Relaxed crystal structures

Na2BaGe4 (I-42m), relaxed in r2SCAN:
{"group": "I-42m", "cell": {"a": 6.794, "c": 8.505}, "sites": [["Ba", "2b", 0, 0, 0.5], ["Na", "4d", 0, 0.5, 0.25], ["Ge", "8i", 0.1324, 0.1324, 0.1041]]}

K4NiGe4 (I-4), relaxed in r2SCAN:
{"group": "I-4", "cell": {"a": 10.282, "c": 5.822}, "sites": [["Ni", "2b", 0, 0, 0.5], ["Ge", "8g", 0.1181, 0.0492, 0.1572], ["K", "8g", 0.2656, 0.1324, 0.6462]]}

Na2BaGe4 (P1), relaxed in r2SCAN:
{"group": "P1", "cell": {"a": 6.9, "b": 6.651, "c": 6.605, "alpha": 62.92, "beta": 57.63, "gamma": 56.04}, "sites": [["Ba", "1a", 0.796, 0.786, 0.776], ["Na", "1a", 0.2939, 0.2619, 0.288], ["Na", "1a", 0.6297, 0.4961, 0.4802], ["Ge", "1a", 0.0892, 0.1028, 0.1128], ["Ge", "1a", 0.2431, 0.88, 0.7922], ["Ge", "1a", 0.8036, 0.2363, 0.8985], ["Ge", "1a", 0.8993, 0.8214, 0.2047]]}

BaGe2 (P63mc), relaxed in r2SCAN:
{"group": "P6_3mc", "cell": {"a": 6.83, "c": 9.123}, "sites": [["Ba", "2a", 0, 0, 0.191], ["Ba", "2b", "1/3", "2/3", 0.5401], ["Ge", "2b", "1/3", "2/3", 0.1601], ["Ge", "6c", 0.2102, 0.7898, 0.929]]}
